Relaxed point defects in InGaAs2 (P-4m2)

Each is one defect in a periodic cell, named by the atoms that it adds and removes. Nearby atoms may have rearranged, and its site needn't be the most stable one. Unless it was free, the lattice is the bulk crystal's, which may come from another functional.

One As vacancy (As23Ga12In12, charge +3), relaxed in r2SCAN:
47
Lattice="-4.1533 -8.3066 -5.9197 4.1533 -8.3066 5.9197 -8.3066 4.1533 5.9197" pbc="T T T"
Ga -6.728 -6.232 -2.665
As -2.156 -12.461 -1.659
As -6.221 -8.329 -1.599
As -2.07 -8.342 -1.569
As -6.224 -4.138 -1.589
As -2.073 -4.128 -1.569
In -4.185 -12.409 -0.004
In -4.157 -8.257 0.022
In -4.153 -4.198 0.03
In 0.034 -8.322 0.051
In -8.3 -4.177 0.055
As -4.184 -10.358 1.571
As -8.27 -6.252 1.601
As -4.134 -6.231 1.623
As -0.004 -6.229 1.608
As -8.204 -2.064 1.571
As -4.154 -2.101 1.584
As -0.001 -2.016 1.64
As -0.038 -10.44 1.651
Ga -6.256 -10.38 2.914
Ga -10.337 -6.21 2.914
Ga -2.119 -2.096 2.948
Ga -2.162 -10.377 2.957
Ga -6.201 -6.216 2.965
Ga -2.063 -6.235 2.977
Ga -6.172 -2.086 3.004
Ga -9.88 -2.085 3.29
As -6.147 -12.448 4.276
As -6.165 -8.329 4.294
As -2.074 -8.317 4.309
As 2.005 -8.308 4.26
As -6.232 -4.164 4.334
As -2.075 -4.153 4.303
As -6.226 0.005 4.325
In -8.32 -7.942 5.607
In -0.021 -8.361 5.92
In -4.122 -8.273 5.931
In -4.145 -4.149 5.893
In -4.165 -0.012 5.931
In -8.272 0.016 5.962
As -0.089 -6.232 7.436
As -4.167 -6.209 7.5
As -4.152 -2.09 7.494
Ga -6.215 -6.258 8.836
Ga -6.21 -2.077 8.823
Ga -2.118 -6.258 8.863
In -4.151 -4.518 11.513

One As vacancy (As23Ga12In12, charge -3), loosely relaxed in r2SCAN:
47
Lattice="-4.1533 -8.3066 -5.9197 4.1533 -8.3066 5.9197 -8.3066 4.1533 5.9197" pbc="T T T"
Ga -2.511 -6.327 -3.245
Ga -5.844 -5.982 -3.22
Ga -2.1 -10.407 -2.92
As -6.163 -8.15 -1.701
As -2.052 -12.506 -1.579
As -2.057 -8.313 -1.62
As -2.075 -4.245 -1.644
As -6.224 -4.091 -1.552
In -0.028 -8.469 0.013
In -8.229 -8.272 -0.045
In -4.135 -8.325 -0.032
In -8.285 -4.1 0.03
In -4.115 -4.107 0.002
In -0.022 -4.08 -0.025
In -0.206 -13.222 0.345
As -0.018 -6.255 1.539
As 0.022 -1.884 1.52
As 0.001 -10.661 1.553
As -4.138 -10.379 1.593
As -8.309 -6.226 1.607
As -4.182 -6.236 1.595
As -4.134 -2.037 1.61
As -8.367 -2.066 1.664
Ga -2.086 -6.198 2.938
Ga -6.249 -2.087 2.939
Ga -2.028 -1.966 2.948
Ga -6.194 -10.374 2.994
Ga -2.032 -10.368 2.979
Ga 2.045 -10.434 3.003
Ga -6.254 -6.302 3.025
Ga 2.03 -6.249 2.959
As -6.192 -12.484 4.296
As -2.072 -8.263 4.319
As 2.134 -8.32 4.335
As -6.233 -4.177 4.333
As -2.077 -4.089 4.284
As -6.21 -0.003 4.325
As -6.381 -8.372 4.455
In -4.185 -8.351 5.91
In 0.031 -8.243 5.922
In -0.009 -4.178 5.909
In -4.143 -4.144 5.929
In -8.173 -11.98 5.987
As -4.172 -6.243 7.51
As -4.141 -2.052 7.512
As 0.046 -6.203 7.558
Ga -2.063 -6.248 8.839

One As vacancy (As23Ga12In12, charge +1), relaxed in r2SCAN:
47
Lattice="-4.1533 -8.3066 -5.9197 4.1533 -8.3066 5.9197 -8.3066 4.1533 5.9197" pbc="T T T"
Ga -6.714 -6.232 -2.718
As -2.029 -12.479 -1.613
As -6.232 -8.326 -1.61
As -2.053 -8.342 -1.574
As -6.246 -4.135 -1.609
As -2.074 -4.115 -1.566
In -4.128 -12.429 -0.074
In -4.153 -8.267 0.009
In -8.367 -4.177 -0.015
In -4.178 -4.205 0.028
In -0.019 -16.094 0.081
In 0 -12.98 0.075
As 0.011 -10.634 1.542
As -4.152 -10.384 1.541
As -0.005 -6.234 1.537
As -8.212 -2.062 1.534
As 0.023 -1.836 1.548
As -8.297 -6.231 1.586
As -4.176 -6.247 1.632
As -4.14 -2.083 1.564
Ga -6.199 -10.387 2.933
Ga -2.071 -10.394 2.881
Ga -10.369 -6.24 2.928
Ga -2.053 -6.233 2.925
Ga 2.043 -6.239 2.937
Ga -2.047 -2.077 2.894
Ga -6.26 -6.257 2.999
Ga -6.175 -2.084 2.975
Ga -9.893 -2.074 3.263
As -6.289 -12.43 4.326
As -6.266 -8.354 4.335
As -2.063 -8.325 4.256
As 2.102 -8.297 4.32
As -6.216 -4.164 4.321
As -2.053 -4.144 4.262
As -6.23 0.01 4.311
In -4.147 -8.275 5.849
In 0 -8.334 5.867
In -4.114 -4.132 5.891
In -4.172 -0.017 5.94
In -8.256 -4.274 5.958
In -8.27 0.114 5.955
As -0.137 -6.217 7.436
As -4.181 -6.224 7.47
As -4.147 -2.09 7.511
Ga -6.234 -6.22 8.842
Ga -2.172 -6.212 8.895

One As vacancy (As23Ga12In12, charge -1), relaxed in r2SCAN:
47
Lattice="-4.1533 -8.3066 -5.9197 4.1533 -8.3066 5.9197 -8.3066 4.1533 5.9197" pbc="T T T"
Ga -2.15 -10.36 -3.003
Ga -2.674 -6.222 -2.852
Ga -5.641 -6.207 -2.827
As -2.07 -12.47 -1.67
As -6.203 -8.302 -1.557
As -2.136 -8.338 -1.589
As -2.125 -4.117 -1.592
As -6.197 -4.12 -1.526
In -4.082 -12.517 0.005
In -0.027 -8.423 -0.018
In -8.347 -4.098 0.018
In -0.022 -4.041 -0.018
In -4.152 -8.377 0.069
In -4.144 -4.071 0.086
As 0.027 -10.647 1.484
As -0.045 -6.234 1.508
As -0.06 -1.828 1.492
As -4.082 -10.443 1.623
As -8.345 -6.21 1.58
As -4.164 -6.237 1.601
As -8.611 -2.07 1.676
As -4.233 -2.027 1.681
Ga -6.173 -10.402 2.939
Ga 2.017 -6.236 2.894
Ga -1.975 -10.413 2.975
Ga -6.264 -6.248 2.953
Ga -2.078 -6.239 2.959
Ga -6.399 -2.08 2.969
Ga -2.065 -2.036 2.977
As 2.064 -8.317 4.244
As -6.231 -12.468 4.291
As -6.22 -8.335 4.301
As -2.029 -8.318 4.332
As -6.252 -4.169 4.317
As -2.028 -4.148 4.311
As -6.248 0.015 4.302
In -8.335 -11.946 5.852
In -8.311 -8.859 5.866
In -4.148 -8.366 5.915
In -4.127 -4.144 5.89
In -4.173 0.011 5.918
In 0.059 -8.276 5.951
As -4.058 -6.242 7.469
As -4.138 -2.077 7.498
As 0.323 -6.23 7.586
Ga -6.2 -6.256 8.817
Ga -1.924 -6.229 8.839

One As vacancy (As23Ga12In12, charge -2, atomic moments summing to 0.6 μB), loosely relaxed in r2SCAN:
47
Lattice="-4.1533 -8.3066 -5.9197 4.1533 -8.3066 5.9197 -8.3066 4.1533 5.9197" pbc="T T T"
Ga -2.628 -6.238 -3.062
Ga -2.117 -10.364 -2.956
Ga -5.692 -6.184 -3.035
As -2.06 -12.482 -1.626
As -6.199 -8.264 -1.595
As -2.104 -8.306 -1.604
As -6.21 -4.153 -1.558
As -2.102 -4.168 -1.61
In 0.002 -16.08 0.025
In -4.146 -8.363 0.025
In -0.029 -8.437 -0.009
In -8.296 -8.291 -0.01
In -8.315 -4.094 0.015
In -4.142 -4.087 0.039
In -0.024 -4.042 -0.017
In -0.026 -13.063 0.07
As 0.012 -10.65 1.515
As -0.029 -6.238 1.522
As -0.02 -1.839 1.522
As -4.108 -10.425 1.61
As -8.328 -6.212 1.59
As -4.167 -6.235 1.591
As -8.493 -2.067 1.671
As -4.184 -2.039 1.651
Ga -2.078 -6.23 2.947
Ga 2.023 -6.244 2.931
Ga -6.329 -2.07 2.949
Ga -6.187 -10.395 2.959
Ga -2.009 -10.426 2.983
Ga -6.253 -6.253 2.972
Ga -2.05 -2.018 2.975
As -6.239 -12.46 4.318
As -6.258 -8.34 4.346
As -2.042 -8.31 4.316
As 2.085 -8.315 4.294
As -6.241 -4.163 4.323
As -2.048 -4.137 4.302
As -6.237 0.017 4.317
In -4.145 -8.361 5.915
In 0.035 -8.263 5.948
In 0.036 -4.21 5.925
In -4.135 -4.148 5.907
As -4.117 -6.242 7.49
As -4.147 -2.072 7.51
As 0.188 -6.223 7.587
Ga -1.999 -6.222 8.845
Ga -6.231 -6.266 8.871

One Ga vacancy (As24Ga11In12, charge -3), relaxed in r2SCAN:
47
Lattice="-4.1533 -8.3066 -5.9197 4.1533 -8.3066 5.9197 -8.3066 4.1533 5.9197" pbc="T T T"
As -4.016 -6.225 -4.167
Ga -6.19 -6.231 -3.055
Ga -2.079 -10.352 -2.852
As -2.079 -4.274 -1.755
As -2.083 -8.196 -1.741
As -2.072 -12.489 -1.605
As -6.22 -8.29 -1.596
As -6.228 -4.18 -1.601
In -0.108 -8.364 -0.069
In -4.051 -8.342 -0.061
In -4.051 -4.113 -0.077
In -0.114 -4.096 -0.07
In -4.147 -12.462 0.005
In -8.305 -8.282 -0.005
In -0.036 -16.509 0.091
In -0.034 -12.56 0.079
In -8.257 -4.047 0.068
As -4.152 -6.225 1.549
As -0.01 -6.228 1.515
As -4.173 -10.382 1.613
As 0.016 -10.389 1.596
As -8.32 -6.216 1.605
As -4.129 -2.075 1.598
As 0.036 -2.074 1.596
As -8.432 -2.065 1.735
Ga -2.067 -6.224 2.916
Ga 2.036 -6.232 2.935
Ga -6.267 -2.062 2.866
Ga -2.044 -2.05 2.944
Ga -6.245 -10.388 3.006
Ga -2.059 -10.407 2.964
Ga -6.224 -6.231 2.957
Ga 2.06 -10.416 3.065
As -2.08 -8.295 4.302
As 2.085 -8.276 4.318
As -6.241 -4.136 4.31
As -2.075 -4.147 4.308
As -6.243 -0.003 4.329
As -6.238 -12.457 4.385
As -6.231 -8.301 4.365
In 0.003 -8.301 5.915
In -4.165 -4.165 5.914
In -4.115 -8.394 5.986
As -4.188 -6.229 7.522
As -0.049 -6.228 7.529
As -4.161 -2.072 7.511
Ga -2.117 -6.215 8.908

One Ga vacancy (As24Ga11In12, charge -2, atomic moments summing to 0.6 μB), relaxed in r2SCAN:
47
Lattice="-4.1533 -8.3066 -5.9197 4.1533 -8.3066 5.9197 -8.3066 4.1533 5.9197" pbc="T T T"
As -3.973 -6.224 -4.111
Ga -6.184 -6.224 -3.056
Ga -2.073 -10.374 -2.952
As -2.084 -8.269 -1.684
As -2.093 -4.254 -1.732
As -2.061 -12.468 -1.594
As -6.231 -8.286 -1.612
As -6.239 -4.175 -1.602
In -0.051 -8.332 -0.066
In -4.082 -4.124 -0.069
In -0.094 -4.113 -0.08
In -8.31 -8.288 -0.014
In -4.107 -8.315 -0.045
In -0.025 -16.478 0.084
In -0.008 -12.58 0.073
In -8.264 -4.018 0.072
As -0.006 -6.219 1.535
As -4.165 -10.378 1.603
As 0.003 -10.398 1.583
As -8.302 -6.206 1.581
As -4.159 -6.219 1.561
As -4.135 -2.079 1.59
As 0.014 -2.062 1.567
As -8.477 -2.076 1.789
Ga -2.076 -6.235 2.928
Ga 2.05 -6.227 2.931
Ga -6.282 -2.062 2.855
Ga -2.053 -2.055 2.943
Ga -6.24 -10.385 3
Ga -2.066 -10.404 2.969
Ga 2.069 -10.407 3.014
Ga -6.23 -6.235 2.965
As -2.091 -8.306 4.314
As 2.086 -8.277 4.324
As -6.225 -4.134 4.299
As -2.076 -4.15 4.302
As -6.242 -0.007 4.318
As -6.231 -12.444 4.385
As -6.222 -8.308 4.366
In -0.003 -8.3 5.917
In -4.161 -4.169 5.915
In 0.002 -4.155 5.921
In -4.13 -8.42 6.004
As -4.175 -6.24 7.519
As -0.04 -6.224 7.529
As -4.156 -2.071 7.51
Ga -2.111 -6.212 8.918

One In vacancy (As24Ga12In11, charge -3), relaxed in r2SCAN:
47
Lattice="-4.1533 -8.3066 -5.9197 4.1533 -8.3066 5.9197 -8.3066 4.1533 5.9197" pbc="T T T"
Ga -2.205 -10.424 -3.02
Ga -6.113 -6.207 -3.033
Ga -2.205 -6.196 -3.021
As -2.034 -12.485 -1.607
As -6.239 -8.304 -1.628
As -2.083 -8.31 -1.645
As -6.26 -4.155 -1.592
As -2.058 -4.134 -1.601
In -8.453 -4.147 -0.098
In -4.109 -12.494 0.001
In -4.155 -8.315 -0.026
In -0.035 -8.309 -0.004
In -4.153 -4.124 -0.012
In 0.006 -12.585 0.094
In -0.017 -4.034 0.094
As -0.001 -14.82 1.424
As -0.007 -1.802 1.428
As -4.161 -10.389 1.593
As 0.016 -10.398 1.593
As -8.35 -6.207 1.583
As -4.166 -6.228 1.592
As 0.01 -6.219 1.592
As -8.342 -2.099 1.595
As -4.136 -2.052 1.603
Ga -6.242 -2.053 2.943
Ga -1.962 -2.092 2.894
Ga -6.226 -10.498 3.024
Ga -2.066 -10.387 2.955
Ga 2.072 -6.347 3.046
Ga -6.266 -6.25 2.953
Ga -2.064 -6.24 2.964
Ga 2.066 -10.27 3.052
As -6.249 -8.334 4.318
As -2.044 -8.313 4.34
As -6.237 -4.15 4.316
As -2.067 -4.153 4.325
As -6.269 0.025 4.321
As -6.534 -12.465 4.47
As 2.401 -8.307 4.502
In 0.161 -8.302 5.841
In -4.154 -8.309 5.929
In -4.148 -4.159 5.943
In -4.165 0.003 5.909
As 0.025 -6.26 7.525
As -4.156 -6.239 7.542
As -4.157 -2.067 7.53
Ga -2.051 -6.123 8.933

One In vacancy (As24Ga12In11, charge -2, atomic moments summing to 0.6 μB), relaxed in r2SCAN:
47
Lattice="-4.1533 -8.3066 -5.9197 4.1533 -8.3066 5.9197 -8.3066 4.1533 5.9197" pbc="T T T"
Ga -2.126 -10.381 -2.982
Ga -6.175 -6.231 -3.005
Ga -2.144 -6.225 -2.996
As -2.053 -12.495 -1.628
As -6.257 -8.297 -1.591
As -2.068 -8.301 -1.599
As -6.254 -4.159 -1.601
As -2.089 -4.123 -1.622
In -8.454 -4.148 -0.114
In 0.007 -12.607 0.027
In -4.11 -12.488 0.003
In -4.16 -8.318 -0.005
In -0.003 -8.308 0.01
In -4.163 -4.132 -0.003
In -0.018 -4.019 0.007
As -0.005 -14.813 1.504
As -0.005 -1.845 1.532
As -4.165 -10.397 1.597
As 0.014 -10.432 1.584
As -8.331 -6.195 1.58
As -4.167 -6.229 1.596
As 0.012 -6.181 1.584
As -8.33 -2.104 1.581
As -4.151 -2.043 1.587
Ga -2.07 -10.393 2.947
Ga -6.245 -2.057 2.944
Ga -2.036 -2.056 2.935
Ga -6.23 -10.509 3.02
Ga 2.069 -10.265 3.024
Ga 2.073 -6.352 3.017
Ga -6.26 -6.247 2.961
Ga -2.066 -6.235 2.954
As -6.23 -8.347 4.309
As -2.043 -8.312 4.324
As -6.227 -4.148 4.316
As -2.056 -4.15 4.317
As -6.252 0.038 4.3
As -6.54 -12.474 4.472
As 2.394 -8.305 4.489
In 0.154 -8.301 5.821
In -4.143 -8.306 5.927
In -4.141 -4.155 5.934
In -4.187 0.002 5.933
As 0.013 -6.264 7.507
As -4.153 -6.234 7.53
As -4.155 -2.074 7.528
Ga -2.054 -6.111 8.919

One interstitial As atom (As25Ga12In12, charge +1), loosely relaxed in r2SCAN:
49
Lattice="-4.1533 -8.3066 -5.9197 4.1533 -8.3066 5.9197 -8.3066 4.1533 5.9197" pbc="T T T"
Ga -6.492 -6.209 -3.053
As -3.361 -5.832 -2.333
As -6.238 -8.278 -1.693
As -6.254 -4.143 -1.683
As -2.118 -12.589 -1.644
As -1.917 -8.845 -1.524
As -2.221 -3.847 -1.529
In -4.109 -8.181 -0.167
In -8.3 -4.247 -0.121
In -4.191 -12.384 -0.038
In -0.045 -4.199 -0.039
In -4.292 -3.962 0.098
As -0.343 -14.389 1.428
As -4.211 -10.279 1.499
As -8.274 -6.288 1.514
As -4.146 -6.165 1.517
As -8.059 -2.159 1.462
As 0.004 -2.098 1.534
As -0.064 -10.383 1.63
As -0.032 -6.26 1.56
As -4.13 -1.924 1.636
Ga -10.354 -6.52 2.809
Ga -6.264 -10.375 2.884
Ga -2.195 -10.354 2.925
Ga 1.997 -10.234 2.915
Ga -6.203 -6.24 2.891
Ga -2.111 -6.237 2.923
Ga -9.765 -2.858 2.938
Ga -2.038 -2.068 2.923
Ga -6.13 -2.061 3.008
As -2.07 -4.146 4.248
As -6.269 -12.425 4.283
As -6.246 -8.304 4.259
As -2.154 -8.297 4.305
As 2.051 -8.26 4.346
As -6.188 -4.175 4.279
As -6.276 0.017 4.312
In -8.335 -8.152 5.794
In -4.139 -0.042 5.843
In -8.292 -12.442 5.923
In -4.233 -8.283 5.923
In -0.072 -8.227 5.879
In -4.116 -4.165 5.869
In -8.182 -4.211 5.96
As -4.253 -6.209 7.502
As -0.222 -6.156 7.454
As -4.182 -2.097 7.456
Ga -6.241 -2.138 8.83
Ga -2.215 -6.214 8.88

One interstitial As atom (As25Ga12In12, charge +3), relaxed in r2SCAN:
49
Lattice="-4.1533 -8.3066 -5.9197 4.1533 -8.3066 5.9197 -8.3066 4.1533 5.9197" pbc="T T T"
As -4.159 -8.275 -2.977
Ga -6.363 -6.091 -2.945
As -2.097 -12.494 -1.595
As -6.267 -8.288 -1.582
As -2.038 -8.295 -1.582
As -6.227 -4.093 -1.556
As -2.103 -4.084 -1.59
In -4.16 -12.427 0.006
In -8.302 -4.121 0.017
In -4.155 -4.149 0.017
In -4.149 -8.289 0.181
As -0.007 -14.458 1.602
As -4.142 -10.41 1.637
As -0.018 -10.4 1.625
As -8.232 -6.188 1.609
As -4.138 -6.173 1.642
As -0.004 -6.177 1.615
As -4.187 -2.06 1.565
As 0.008 -2.112 1.596
As -8.247 -2.044 1.581
Ga -6.22 -10.378 2.97
Ga -2.085 -10.354 2.998
Ga -10.27 -6.32 2.958
Ga -6.195 -6.232 3.004
Ga -2.073 -6.232 2.989
Ga -2.193 -2.181 2.968
Ga -6.213 -2.085 2.964
Ga -10.261 -1.953 2.951
As -6.175 -12.455 4.303
As -6.169 -8.314 4.317
As -2.057 -8.29 4.323
As 2.029 -8.296 4.283
As -6.22 -4.144 4.323
As -6.17 0.019 4.276
As -2.077 -4.186 4.351
In -8.28 -8.146 5.783
In -8.28 -0.112 5.78
In -4.111 -8.271 5.93
In -0.003 -8.284 5.92
In -4.149 -4.16 5.928
In -8.165 -4.137 6.037
In -4.277 0.005 6.059
As -4.151 -6.218 7.522
As -0.043 -6.205 7.48
As -4.132 -2.102 7.533
Ga -6.208 -6.206 8.859
Ga -2.084 -6.202 8.859
Ga -6.205 -2.077 8.867
In -4.154 -4.133 11.662

One interstitial As atom (As25Ga12In12, charge -1), loosely relaxed in r2SCAN:
49
Lattice="-4.1533 -8.3066 -5.9197 4.1533 -8.3066 5.9197 -8.3066 4.1533 5.9197" pbc="T T T"
Ga -6.482 -6.245 -2.761
As -2.064 -12.418 -1.66
As -6.241 -8.336 -1.49
As -2.042 -8.315 -1.536
As -6.287 -4.135 -1.503
As -2.058 -4.092 -1.524
In -4.152 -4.117 0.028
In -4.069 -12.522 0.051
In -8.334 -8.29 0.069
In -4.126 -8.309 0.053
In -8.407 -4.083 0.053
In 0.006 -4.115 0.079
As -1.284 -14.524 1.056
As -4.169 -10.411 1.61
As -0.084 -10.426 1.607
As -8.287 -6.183 1.603
As -4.093 -6.199 1.588
As 0.002 -6.235 1.618
As -4.041 -2.056 1.634
As 0.028 -2.016 1.644
As -8.087 -2.066 1.701
Ga 1.982 -10.419 2.918
Ga -6.169 -6.2 2.909
Ga -6.261 -10.403 2.955
Ga -2.127 -10.402 3.003
Ga -2.056 -6.251 3.006
Ga -10.353 -6.191 2.957
Ga 2.071 -6.246 2.972
Ga -6.058 -2.068 3.026
Ga -2.016 -2.08 3.027
Ga -10.136 -2.04 3.159
As 2.04 -8.372 4.242
As -6.208 -8.262 4.213
As -6.288 -12.51 4.28
As -6.191 -4.167 4.339
As -2.082 -8.329 4.362
As -2.021 -4.171 4.367
As -6.243 0.007 4.375
In -4.207 -8.378 5.93
In 0.038 -8.282 5.939
In 4.094 -8.335 5.908
In -8.275 -8.24 5.862
In -4.124 -4.188 5.934
In -8.271 -4.174 5.961
As -7.015 -10.33 6.967
As -4.273 -6.28 7.491
As -4.177 -2.101 7.516
As -0.215 -6.263 7.582
Ga -2.25 -6.267 8.877

One interstitial As atom (As25Ga12In12, charge -3), loosely relaxed in r2SCAN:
49
Lattice="-4.1533 -8.3066 -5.9197 4.1533 -8.3066 5.9197 -8.3066 4.1533 5.9197" pbc="T T T"
Ga -6.41 -6.283 -3.043
As -3.112 -7.559 -2.823
As -2.069 -12.587 -1.728
As -6.296 -4.183 -1.676
As -6.346 -8.336 -1.611
As -2.029 -4.072 -1.59
As -1.921 -9.598 -0.701
In -4.067 -8.161 -0.276
In -4.173 -4.174 -0.117
In -4.071 -12.369 -0.041
In -0.073 -12.327 -0.023
In -8.324 -4.141 -0.007
In -0.031 -4.134 0.072
As -0.251 -14.496 1.492
As 0.015 -10.225 1.507
As -4.124 -6.234 1.511
As -4.037 -2.075 1.485
As -8.1 -2.025 1.5
As -4.257 -10.301 1.569
As 0.049 -6.259 1.584
As -8.3 -6.218 1.597
As 0.016 -2.057 1.584
Ga -2.084 -10.423 2.829
Ga 1.981 -10.458 2.908
Ga -6.18 -6.286 2.918
Ga -2.032 -6.239 2.884
Ga -10.401 -6.056 2.922
Ga -6.055 -2.123 2.856
Ga -2.044 -2.096 2.937
Ga -6.237 -10.472 2.979
Ga 2.067 -6.371 3.001
Ga -9.507 -2.074 3.516
As -2.102 -8.324 4.226
As -6.115 -4.193 4.241
As 2.016 -8.429 4.258
As -6.259 -8.347 4.315
As -2.031 -4.179 4.288
As -6.276 -0.069 4.309
As -6.313 -12.521 4.375
In -8.428 -3.595 5.335
In -4.139 -8.262 5.857
In -0.049 -8.272 5.856
In 4.002 -8.299 5.902
In -4.097 -4.164 5.903
In -4.233 -0.022 5.941
As -4.206 -6.232 7.508
As -0.16 -6.194 7.453
As -4.174 -2.12 7.525
Ga -2.158 -6.278 8.897

One interstitial As atom (As25Ga12In12, charge +2, atomic moments summing to 0.6 μB), relaxed in r2SCAN:
49
Lattice="-4.1533 -8.3066 -5.9197 4.1533 -8.3066 5.9197 -8.3066 4.1533 5.9197" pbc="T T T"
Ga -6.49 -6.217 -3.048
As -3.43 -5.853 -2.23
As -6.244 -8.283 -1.686
As -6.251 -4.139 -1.685
As -2.109 -12.567 -1.635
As -1.981 -8.741 -1.553
As -2.18 -3.879 -1.551
In -4.176 -8.222 -0.077
In -8.306 -4.269 -0.117
In -4.29 -3.986 0.102
As -8.039 -2.134 1.421
As -0.292 -14.431 1.458
As -4.212 -10.319 1.525
As -8.281 -6.294 1.522
As -4.157 -6.17 1.546
As -0.002 -2.108 1.546
As -0.081 -10.375 1.596
As -0.032 -6.254 1.572
As -4.117 -1.922 1.617
Ga -10.358 -6.493 2.815
Ga -6.272 -10.373 2.892
Ga -2.183 -10.35 2.924
Ga 1.989 -10.235 2.881
Ga -6.223 -6.234 2.905
Ga -2.109 -6.223 2.926
Ga -9.742 -2.781 2.885
Ga -2.043 -2.075 2.932
Ga -6.12 -2.06 2.999
As -6.263 -12.425 4.279
As -6.251 -8.304 4.256
As -2.132 -8.291 4.285
As 2.059 -8.268 4.333
As -6.201 -4.166 4.274
As -2.081 -4.145 4.257
As -6.264 0.023 4.297
In -8.32 -8.186 5.815
In -4.214 -8.257 5.871
In -0.06 -8.222 5.864
In -8.202 -4.174 5.939
In -4.132 -4.174 5.87
In -0.04 -4.087 5.871
In -4.146 -0.058 5.851
In -8.312 -0.048 5.897
In -8.288 4.132 5.908
As -0.203 -6.161 7.447
As -4.243 -6.225 7.495
As -4.182 -2.107 7.46
Ga -6.236 -2.127 8.83
Ga -2.204 -6.204 8.871

One interstitial As atom (As25Ga12In12, charge -2, atomic moments summing to 0.5 μB), loosely relaxed in r2SCAN:
49
Lattice="-4.1533 -8.3066 -5.9197 4.1533 -8.3066 5.9197 -8.3066 4.1533 5.9197" pbc="T T T"
Ga -6.365 -6.255 -3.051
As -3.094 -7.674 -2.763
As -2.099 -12.606 -1.757
As -6.289 -4.16 -1.678
As -6.349 -8.326 -1.632
As -2.045 -4.108 -1.622
As -1.978 -9.615 -0.769
In -4.147 -8.228 -0.186
In -4.099 -12.395 -0.052
In -0.096 -12.32 -0.061
In -4.178 -4.18 -0.113
In -8.316 -4.125 -0.012
In -0.031 -4.098 0.02
As 0.035 -10.228 1.511
As -4.142 -6.234 1.514
As -4.035 -2.079 1.479
As -8.077 -2.024 1.525
As -0.156 -14.433 1.554
As -4.26 -10.337 1.583
As -8.288 -6.213 1.574
As 0.011 -6.208 1.561
As 0 -2.033 1.551
Ga -2.081 -10.395 2.838
Ga 2.025 -10.442 2.912
Ga -6.196 -6.268 2.922
Ga -10.395 -6.159 2.864
Ga -2.066 -6.236 2.888
Ga -6.033 -2.091 2.871
Ga -2.045 -2.093 2.927
Ga -6.253 -10.452 2.988
Ga 2.045 -6.39 2.956
Ga -9.553 -2.11 3.475
As -2.104 -8.312 4.237
As -6.128 -4.161 4.239
As 2.033 -8.415 4.272
As -6.262 -8.327 4.315
As -2.053 -4.172 4.276
As -6.262 -0.041 4.301
As -6.301 -12.498 4.375
In -8.386 -3.79 5.522
In -4.148 -8.256 5.869
In -0.044 -8.273 5.855
In 4.034 -8.218 5.922
In -4.106 -4.145 5.903
In -4.222 -0.016 5.933
As -4.184 -6.217 7.501
As -0.127 -6.2 7.456
As -4.177 -2.104 7.521
Ga -2.137 -6.252 8.89

One interstitial Ga atom (As24Ga13In12, charge +3), relaxed in r2SCAN:
49
Lattice="-4.1533 -8.3066 -5.9197 4.1533 -8.3066 5.9197 -8.3066 4.1533 5.9197" pbc="T T T"
Ga -4.109 -8.33 -2.976
Ga -6.326 -6.125 -2.985
As -6.213 -8.303 -1.653
As -2.074 -12.511 -1.602
As -2.015 -8.301 -1.62
As -6.197 -4.121 -1.594
As -2.041 -4.108 -1.598
In -4.121 -4.157 -0.018
In -8.271 -4.13 -0.019
In -4.122 -8.301 0.137
As -4.176 -2.077 1.541
As 0.011 -14.538 1.605
As -4.13 -10.425 1.595
As 0.013 -10.436 1.613
As -8.228 -6.209 1.556
As -4.131 -6.185 1.607
As 0.019 -6.197 1.612
As -8.253 -2.057 1.55
As 0.016 -2.096 1.582
Ga -6.206 -10.386 2.94
Ga -10.251 -6.33 2.943
Ga -2.172 -2.184 2.931
Ga -6.214 -2.086 2.937
Ga -10.254 -1.975 2.943
Ga -2.069 -10.377 2.959
Ga -6.199 -6.244 2.966
Ga -2.066 -6.241 2.962
As -6.128 0.018 4.245
As -6.158 -12.457 4.282
As -6.163 -8.324 4.289
As -2.05 -8.309 4.286
As 2.049 -8.315 4.273
As -6.238 -4.155 4.287
As -2.081 -4.186 4.32
In -8.254 -8.22 5.797
In -8.211 -0.116 5.787
In -4.1 -8.285 5.898
In 0.003 -8.305 5.89
In -4.165 -4.172 5.891
In -0.004 -4.144 5.891
In -8.168 -4.165 6.031
In -4.208 -0.026 6.007
As -0.018 -6.223 7.449
As -4.136 -6.228 7.491
As -4.12 -2.121 7.506
Ga -6.185 -6.226 8.842
Ga -2.066 -6.196 8.827
Ga -6.189 -2.096 8.854
In -4.134 -4.157 11.665

One interstitial In atom (As24Ga12In13, charge +3), loosely relaxed in r2SCAN:
49
Lattice="-4.1533 -8.3066 -5.9197 4.1533 -8.3066 5.9197 -8.3066 4.1533 5.9197" pbc="T T T"
Ga -6.36 -6.117 -2.973
In -4.149 -8.311 -2.947
As -2.1 -12.502 -1.589
As -6.336 -8.307 -1.562
As -6.225 -4.121 -1.578
As -2.086 -4.12 -1.592
As -1.966 -8.297 -1.536
In -4.152 -4.161 -0.001
In -8.3 -4.136 -0.007
In -4.157 -8.3 0.179
As -0.018 -14.458 1.54
As -0.011 -2.164 1.536
As -4.153 -10.429 1.622
As -0.007 -10.427 1.641
As -8.254 -6.198 1.592
As -4.148 -6.178 1.631
As 0.001 -6.188 1.64
As -8.266 -2.063 1.564
As -4.199 -2.083 1.554
Ga -10.269 -1.977 2.947
Ga -6.231 -10.383 2.958
Ga -2.092 -10.375 2.981
Ga -10.28 -6.328 2.959
Ga -6.21 -6.238 2.987
Ga -2.083 -6.242 2.984
Ga -2.206 -2.191 2.957
Ga -6.227 -2.091 2.954
As -6.181 -12.458 4.29
As -6.177 -8.317 4.3
As -2.076 -8.309 4.308
As 2.016 -8.322 4.283
As -6.246 -4.152 4.312
As -2.094 -4.189 4.343
As -6.166 0.01 4.262
In -8.277 -8.156 5.779
In -8.259 -0.157 5.769
In -4.124 -8.286 5.921
In -0.022 -8.312 5.908
In -4.175 -4.171 5.911
In -0.022 -4.145 5.917
In -8.143 -4.155 6.089
In -4.298 -0.019 6.072
As -4.159 -6.229 7.51
As -0.049 -6.229 7.466
As -4.151 -2.126 7.537
Ga -2.091 -6.203 8.849
Ga -6.206 -6.236 8.861
Ga -6.213 -2.096 8.883
In -4.162 -4.154 11.655
